Relaxed structures from a DFT study of amorphous Ta30Al45C25; melt-quenched

They can include metastable forms, forms that only their symmetry keeps from distorting, and reference structures, such as a clean host or a free molecule. Many lattices were held, and may come from another functional. Learned potentials proposed many of the starting structures, and made any amorphous part.

A cell of the glass (63 Al, 35 C and 42 Ta atoms), relaxed in PBEsol with its volume free:
140
Lattice="12.5807 0 0 0 12.5807 0 0 0 12.5807" pbc="T T T"
Ta 12.564 4.404 0.006
Ta 7.079 12.501 0.008
Al 5.615 4.684 0.069
Al 10.382 6.71 0.119
Al 10.004 3.706 0.528
Al 0.133 11.644 0.645
C 1.073 2.737 0.655
Al 11.947 1.632 0.902
Ta 5.183 2 0.94
Al 9.197 10.969 0.898
Al 1.284 8.966 1.05
Ta 2.272 1.039 1.149
Al 2.874 3.743 1.091
Al 4.049 9.068 1.135
Al 7.038 7.005 1.236
Al 4.602 11.8 1.309
Al 6.677 10.015 1.547
Al 1.4 6.136 1.648
Al 7.755 4.424 1.676
Al 4.357 6.551 1.725
Al 7.903 1.828 1.943
Al 9.158 8.553 2.037
Al 11.882 7.783 2.112
Al 11.339 5.322 2.407
Ta 2.287 10.971 2.424
Al 5.185 4.184 2.619
Al 11.444 10.464 2.602
Al 10.159 0.339 2.785
C 11.511 1.838 2.904
Ta 0.582 3.261 2.887
C 5.665 2.214 3.039
Al 6.435 12.488 2.996
C 2.509 0.313 3.216
Ta 0.294 0.204 3.424
Ta 9.784 3.354 3.391
Ta 2.748 7.988 3.449
Ta 3.507 2.097 3.54
Al 6.752 8.315 3.517
Al 2.805 5.1 3.591
Al 8.551 6.157 3.573
Ta 4.882 10.223 3.843
C 11.659 4.235 4.205
C 2.773 10.085 4.189
Al 10.951 8.204 4.363
C 2.069 3.413 4.468
Ta 6.967 3.364 4.452
Al 8.396 0.975 4.605
Ta 5.26 5.991 4.585
Al 0.71 10.073 4.597
C 4.446 8.108 4.674
C 8.703 4.501 4.89
C 7.152 6.908 4.875
Ta 11.423 2.005 5.106
Al 7.435 10.596 5.106
Al 0.603 7.363 5.311
Ta 2.888 12.126 5.265
Al 5.711 1.127 5.537
Ta 10.482 5.557 5.542
C 3.752 1.593 5.637
Ta 0.667 4.445 5.658
Ta 8.703 8.122 5.655
Al 1.569 1.793 5.773
Ta 3.625 3.818 6.024
C 5.768 4.383 5.998
Al 2.973 6.488 5.989
Ta 3.154 9.319 6.104
Al 10.577 10.131 6.093
Al 12.544 12.176 6.119
Ta 5.926 8.324 6.195
Al 9.14 2.976 6.374
Al 9.928 0.095 6.534
Ta 7.633 5.514 6.537
C 1.57 10.908 6.468
Al 5.177 11.127 6.643
C 12.492 2.808 6.722
C 1.888 7.835 6.99
C 2.173 4.893 7.198
Al 7.458 12.303 7.318
C 9.629 4.9 7.353
Al 5.137 5.876 7.426
Al 10.962 7.705 7.357
C 7.674 7.781 7.519
C 6.021 1.199 7.57
Al 6.312 3.225 7.606
Ta 0.611 9.442 7.559
C 4.76 9.367 7.668
Ta 3.936 1.449 7.793
C 3.616 11.991 7.775
Al 11.454 4.296 7.924
Ta 0.829 6.33 8.034
Ta 11.709 1.441 8.108
Al 8.821 9.482 8.126
Ta 1.467 3.022 8.217
Ta 1.615 12.092 8.437
Al 11.196 11.263 8.477
Ta 3.365 7.909 8.606
Ta 8.813 3.85 8.988
Al 8.586 6.735 9.032
Ta 3.327 4.961 9.124
Ta 6.292 8.496 9.124
Al 4.139 10.651 9.192
Al 9.407 0.954 9.271
C 1.926 9.718 9.26
C 3.193 2.825 9.388
C 0.769 1.32 9.489
Ta 6.804 1.105 9.599
C 6.745 3.195 9.657
Ta 6.331 5.251 9.773
C 1.974 6.623 9.918
Al 7.377 10.909 9.918
Al 10.601 8.269 10.027
Al 0.675 4.683 10.131
C 2.188 10.802 10.206
Al 10.739 5.523 10.279
C 4.495 8.732 10.303
Al 0.146 10.169 10.314
C 7.153 7.069 10.541
Al 12.155 0.28 10.73
Al 10.894 2.913 10.677
C 8.485 12.484 10.722
Ta 4.736 2.932 10.75
Al 9.88 10.941 10.818
C 4.533 5.188 10.968
Al 4.636 0.169 11.144
Ta 1.737 2.351 11.055
Ta 2.528 8.567 11.146
Al 0.215 6.949 11.3
C 6.163 1.512 11.623
Ta 5.201 7.214 11.629
Ta 5.39 10.21 11.596
Ta 7.663 3.013 11.724
Al 8.202 5.665 11.673
Al 2.74 5.796 11.777
Ta 8.172 8.54 11.775
C 0.548 8.851 11.789
C 3.502 1.717 12.085
Al 9.593 0.931 12.238
C 7.46 10.43 12.245
Al 2.648 11.191 12.151
Ta 11.205 9.303 12.559

A cell of the glass (63 Al, 35 C and 42 Ta atoms), relaxed in PBEsol with its volume free:
140
Lattice="12.563 0 0 0 12.563 0 0 0 12.563" pbc="T T T"
C 5.094 9.296 0.049
Ta 7.255 8.998 0.239
Al 2.316 2.701 0.278
Ta 4.3 5.087 0.496
Al 0.49 0.481 0.774
C 2.574 0.66 0.79
Al 11.783 5.032 0.819
Al 8.684 11.254 0.816
C 6.62 2.084 0.873
Ta 4.757 0.841 1.039
Al 6.848 4.038 1.043
Al 0.951 9.396 0.971
C 8.381 7.363 1.124
Al 2.67 7.229 1.21
Al 11.359 11.056 1.215
Al 3.083 11.221 1.298
Al 9.537 3.707 1.407
Al 9.844 8.787 1.397
Al 10.104 0.85 1.49
C 4.639 6.852 1.709
Al 6.442 11.333 1.976
Ta 4.672 8.916 2.104
Ta 12.278 2.7 2.23
C 1.927 3.148 2.245
Al 1.54 5.074 2.203
Al 9.602 6.224 2.248
Ta 6.71 6.489 2.212
Al 12.431 7.274 2.252
Al 3.883 3.499 2.674
Ta 2.278 1.128 2.787
C 8.255 4.6 2.811
C 8.068 12.144 2.843
Ta 6.682 1.328 3.045
C 4.447 1.575 3.009
C 10.555 1.824 3.168
Al 7.294 8.925 3.263
Al 12.19 9.631 3.492
C 5.704 10.23 3.45
Al 9.581 10.507 3.467
Al 1.798 10.982 3.516
Ta 11.964 12.477 3.561
Al 11.538 4.998 3.747
Ta 4.435 12.002 3.712
Al 6.255 4.302 3.793
Al 4.388 6.648 3.751
Al 2.309 8.398 3.783
C 0.543 1.549 4.206
Ta 9.321 0.497 4.298
Al 8.576 3.004 4.292
Al 10.461 7.834 4.446
Ta 1.55 3.345 4.469
Al 1.328 5.946 4.744
Ta 9.003 5.535 4.805
Ta 7.075 11.258 4.828
Ta 4.616 2.195 5.037
Al 6.75 6.842 5.019
C 5.819 0.399 5.078
Ta 11.376 2.519 5.103
Ta 4.654 9.327 5.058
C 3.186 11.031 5.074
Al 3.796 4.728 5.42
Ta 1.84 0.218 5.488
C 0.026 4.413 5.485
Al 0.415 8.16 5.663
Al 12.11 11.008 6.122
C 5.275 7.453 6.193
C 8.553 12.119 6.159
Al 6.779 4.143 6.332
Ta 3.17 7.193 6.287
Ta 7.247 1.284 6.404
Al 9.322 10.225 6.375
Ta 11.531 5.957 6.499
Al 8.866 7.386 6.709
Ta 2.262 9.964 6.677
Ta 4.553 11.957 6.677
Al 2.581 2.411 6.877
C 9.441 5.475 6.993
Ta 10.245 0.429 7.108
Ta 6.489 8.964 7.145
C 11.129 2.349 7.233
Ta 9.269 3.403 7.171
C 4.396 9.835 7.194
Ta 0.239 3.56 7.509
C 2.308 11.926 7.543
Al 11.193 8.665 7.555
Al 4.594 3.636 7.692
C 0.273 9.844 7.839
Al 7.344 11.415 7.843
Al 0.486 0.48 7.854
Al 2.394 5.113 7.889
Ta 5.526 6.338 8.016
C 0.266 5.583 8.222
C 5.294 10.409 8.185
C 7.503 7.376 8.301
Ta 1.203 7.645 8.34
C 3.36 6.774 8.463
Al 5.757 1.019 8.669
Al 3.179 0.614 8.82
Ta 6.824 3.472 9.014
Ta 8.607 5.678 9.019
Ta 3.818 8.752 8.983
Ta 8.883 8.988 8.957
Ta 11.203 11.038 9.021
C 10.127 0.31 9.238
Al 8.33 1.222 9.203
C 9.026 3.364 9.283
Al 11.204 6.665 9.251
Ta 1.631 10.784 9.316
Ta 10.945 2.301 9.406
C 4.84 2.675 9.405
C 0.496 2.749 9.566
Ta 2.645 3.009 9.788
Al 4.732 11.3 9.821
Al 6.522 8.035 10.012
Al 0.535 4.773 10.102
C 1.877 8.732 10.116
Al 3.541 5.605 10.262
Al 12.302 8.887 10.251
Al 7.696 11.109 10.521
Al 0.64 1.055 10.593
C 8.028 9.101 10.843
Al 10.58 4.832 10.975
Al 6.327 5.295 10.962
Al 1.378 7.112 11.303
Ta 9.881 0.134 11.353
C 5.165 0.483 11.366
Ta 8.427 3.182 11.363
Al 9.939 9.829 11.418
Ta 5.271 2.667 11.471
Al 0.086 11.205 11.526
Ta 2.962 12.52 11.47
C 3.398 3.848 11.577
Ta 3.088 9.427 11.786
C 3.229 6.766 11.858
Al 7.261 0.748 12.041
Al 8.571 6.098 12.091
Al 11.24 2.429 12.209
Al 5.094 7.405 12.173
Al 11.341 7.37 12.19
Al 5.407 11.166 12.208

A cell of the glass (63 Al, 35 C and 42 Ta atoms), relaxed in PBEsol with its volume free:
140
Lattice="12.5409 0 0 0 12.5409 0 0 0 12.5409" pbc="T T T"
Ta 0.116 2.935 0.138
Ta 5.029 5.732 0.083
Al 3.469 1.261 0.327
Al 2.745 4.177 0.276
Al 10.313 4.369 0.338
Al 10.673 6.948 0.303
C 7.077 10.13 0.264
Ta 2.462 7.849 0.512
Ta 5.479 8.658 0.51
Ta 8.347 8.405 0.638
Al 3.502 10.448 0.749
C 6.764 6.901 0.783
C 11.663 1.182 0.868
C 1.99 2.495 1.033
Al 0.567 5.732 1.034
C 9.748 10.174 0.971
C 8.905 0.085 1.273
Ta 7.127 1.195 1.431
Al 0.387 9.984 1.403
C 3.023 12.196 1.465
Ta 1.093 0.609 1.556
C 8.797 2.887 1.63
C 4.154 7.088 1.557
C 11.984 4.212 1.811
Ta 8.187 5.57 1.754
Ta 10.881 11.934 1.848
C 2.206 9.364 1.868
C 9.39 7.226 2.149
Ta 8.027 10.922 2.141
Al 5.411 3.915 2.301
Ta 10.616 8.92 2.388
C 6.231 11.958 2.414
Ta 10.846 2.552 2.5
Ta 4.537 0.485 2.709
Ta 2.954 5.661 2.722
Al 5.872 6.83 2.706
C 0.333 11.601 2.84
Ta 10.83 5.794 2.924
Al 2.518 2.6 3.021
Al 3.578 8.354 3.045
Al 5.359 10.207 2.984
C 6.082 2.076 3.101
C 6.835 5.059 3.34
Al 0.636 7.645 3.264
Ta 2.359 11.003 3.278
Ta 7.864 3.145 3.577
Al 8.046 8.444 3.577
Al 0.317 3.972 3.736
C 3.9 4.022 3.665
C 1.329 5.807 4.143
Al 7.014 0.41 4.158
Ta 0.297 0.744 4.236
Al 9.931 0.812 4.336
Ta 12.33 10.246 4.38
Al 9.573 10.619 4.417
C 11.596 2.358 4.589
Al 5.087 5.305 4.724
C 1.675 9.106 4.658
Ta 4.846 2.481 4.778
Al 10.713 7.997 4.862
Ta 8.083 5.869 5.01
C 10.314 6.084 5.036
Ta 10.275 3.915 5.132
Al 4.135 12.24 5.199
Ta 2.624 7.208 5.321
Ta 5.765 7.946 5.269
Al 6.809 10.474 5.326
Ta 2.471 4.298 5.353
Al 3.591 9.768 5.487
C 8.233 3.878 5.735
Ta 12.52 5.804 5.862
Al 2.387 1.572 5.959
Al 1.586 11.594 6.063
Al 8.18 1.91 6.172
C 6.252 6.091 6.198
Al 11.51 12.243 6.33
Al 0.524 8.565 6.435
Al 8.308 8.611 6.406
Ta 0.097 2.901 6.454
Ta 6.278 0.096 6.738
C 4.171 8.278 6.685
Ta 6.361 4.008 6.803
Al 8.883 11.927 6.769
Al 10.712 9.838 6.851
C 11.138 4.343 7.013
C 2.14 5.746 6.957
Al 10.113 6.513 7.12
Ta 4.346 6.211 7.341
C 7.25 10.815 7.508
Al 4.34 2.299 7.599
C 11.979 7.153 7.554
Ta 9.107 4.11 7.801
Al 10.327 1.563 7.885
Al 5.905 9.026 7.901
Ta 7.396 6.551 8.029
Ta 3.561 11.944 8.037
Al 2.195 4.039 8.104
Ta 0.759 0.616 8.265
Al 3.122 8.885 8.284
Al 0.915 10.392 8.354
C 5.241 0.628 8.451
Al 1.17 6.63 8.526
C 0.594 2.737 8.626
Ta 6.977 1.911 8.745
C 5.733 5.265 8.699
Al 11.771 4.194 8.885
Al 8.739 10.121 8.855
C 4.503 10.207 8.971
Ta 11.575 8.459 9.093
Ta 6.242 11.468 9.321
C 2.487 0.517 9.487
Al 11.274 11.265 9.582
Al 9.016 0.277 9.775
Ta 4.39 4.106 9.833
Al 7.16 4.406 9.795
Al 9.957 5.776 10.035
Al 5.614 6.849 10.085
Al 11.79 1.772 10.244
Al 1.918 2.34 10.247
Al 9.429 2.953 10.213
Ta 4.387 1.184 10.285
C 6.054 2.759 10.46
Al 3.078 6.673 10.546
Al 9.118 8.172 10.508
Al 1.052 4.778 10.73
Al 6.85 9.348 10.842
Al 4.057 9.496 10.831
C 10.999 7.413 10.867
Al 1.18 9.726 10.958
Al 0.429 7.293 11.238
Al 7.103 1.105 11.283
Al 2.238 12.095 11.266
Al 7.717 6.19 11.606
Al 12.151 12.147 11.938
Ta 11.047 9.538 11.967
Ta 8.711 11.286 11.99
Al 5.742 11.573 12.236
Al 5.254 2.987 12.298
Al 7.781 3.554 12.405
Ta 9.743 1.569 12.537
